Relaxed structures: Zn0.1875Cd0.8125Se/Cd0.5Mg0.5S0.625Se0.375 on Zn0.125Cd0.875Se(001)

Each layer is strained to the substrate's lattice, and an alloy is one quasirandom cell.

Bulk Cd0.5Mg0.5S0.625Se0.375, strained in its (001) plane (8 Cd, 8 Mg, 10 S and 6 Se atoms), relaxed in r2SCAN+rVV10:
32
Lattice="8.5659 0 0 0 8.5659 0 0 0 11.0526" pbc="T T T"
Mg 4.228 4.288 0.575
Cd 4.296 8.541 0.626
Cd 0.038 4.313 0.715
Cd 8.553 8.547 0.784
S 2.24 4.292 2.017
Se 6.322 4.336 2.068
S 6.375 8.5 2.134
S 2.19 8.564 2.068
Cd 2.225 2.153 3.427
Cd 6.344 2.103 3.493
Cd 2.234 6.422 3.454
Mg 6.338 6.459 3.509
Se 8.539 6.377 4.843
Se 0.024 2.168 4.9
S 4.329 6.443 4.924
S 4.259 2.128 4.97
Mg 4.23 4.291 6.168
Mg 4.283 8.562 6.218
Mg 0.057 4.288 6.331
Cd 8.555 8.536 6.376
S 6.31 0.007 7.649
S 2.192 4.346 7.553
Se 6.378 4.291 7.592
S 2.247 8.508 7.595
Cd 2.231 2.145 8.899
Mg 6.337 2.107 8.945
Mg 2.231 6.426 8.904
Mg 6.329 6.479 8.952
Se 0.014 6.456 10.217
Se 8.535 2.123 10.286
S 4.263 6.376 10.294
S 4.33 2.175 10.358

A superlattice of the two layers (34 Cd, 10 Mg, 15 S, 33 Se and 4 Zn atoms), relaxed in r2SCAN:
96
Lattice="8.5659 0 0 0 8.5659 0 0 0 34.5701" pbc="T T T"
Cd -0.001 4.299 0.734
Cd 4.296 4.295 0.741
Zn 0.014 8.557 0.775
Cd 4.281 8.559 0.769
Se 2.025 8.556 2.184
Se 6.554 8.565 2.174
Se 2.138 4.29 2.263
Se 6.441 4.285 2.279
Cd 2.069 2.119 3.759
Cd 6.507 2.112 3.768
Cd 2.069 6.445 3.777
Cd 6.507 6.454 3.772
Se 4.285 2.134 5.194
Se 4.289 6.431 5.201
Se 0.007 2.141 5.425
Se 0.004 6.424 5.432
Zn 0.004 0.001 6.712
Cd 4.285 0.002 6.726
Zn 0.003 4.28 6.725
Cd 4.285 4.281 6.727
Se 2.025 -0.001 8.104
Se 6.545 0 8.102
Se 2.02 4.282 8.135
Se 6.551 4.282 8.133
Cd 2.068 2.123 9.666
Cd 6.498 2.124 9.663
Cd 2.068 6.441 9.667
Cd 6.498 6.44 9.665
Se 4.284 2.141 11.105
Se 4.284 6.422 11.108
Se 8.564 2.026 11.307
Se 8.565 6.537 11.311
Cd 4.286 0.001 12.655
Zn 8.559 0 12.709
Cd 0 4.279 12.7
Cd 4.278 4.28 12.652
Se 2.042 0.004 14.087
Se 6.52 0.001 14.104
Se 2.153 4.273 14.213
Se 6.408 4.277 14.205
Cd 2.117 2.095 15.706
Cd 6.441 2.11 15.707
Cd 2.119 6.465 15.682
Cd 6.439 6.451 15.695
Se 4.278 2.155 17.232
Se 4.272 6.396 17.212
Se 8.562 2.116 17.277
Se 0.003 6.449 17.253
Mg 4.216 4.281 18.657
Cd 4.298 8.551 18.733
Cd 0.036 4.292 18.778
Cd 8.541 8.556 18.852
S 2.234 4.284 20.09
Se 6.317 4.337 20.128
S 2.173 8.565 20.149
S 6.382 8.516 20.221
Cd 2.219 2.15 21.508
Cd 2.223 6.418 21.519
Cd 6.346 2.117 21.575
Mg 6.334 6.468 21.56
Se 8.524 6.377 22.895
S 4.257 2.128 23.04
Se 0.021 2.178 22.977
S 4.33 6.444 22.968
Mg 4.238 4.302 24.203
Mg 4.283 8.552 24.261
Mg 0.053 4.305 24.383
Cd 8.55 8.533 24.428
Se 6.374 4.285 25.626
S 2.198 4.354 25.571
S 2.252 8.502 25.629
S 6.299 8.56 25.688
Cd 2.234 2.153 26.911
Mg 2.244 6.419 26.919
Mg 6.323 2.096 26.963
Mg 6.319 6.467 26.977
Se 0.017 6.444 28.2
Se 8.528 2.125 28.276
S 4.262 6.359 28.308
S 4.329 2.194 28.374
Mg 4.239 4.294 29.661
Cd 4.288 8.542 29.655
Cd 0.037 4.311 29.757
Cd 8.559 8.54 29.805
S 2.228 4.291 31.075
Se 6.345 4.353 31.143
S 6.375 8.497 31.132
S 2.189 8.56 31.09
Cd 2.211 2.14 32.462
Cd 6.365 2.081 32.507
Cd 2.216 6.43 32.491
Mg 6.355 6.504 32.543
Se 0.018 2.019 33.947
S 4.334 6.438 33.912
Se 8.537 6.553 33.907
S 4.273 2.135 33.951
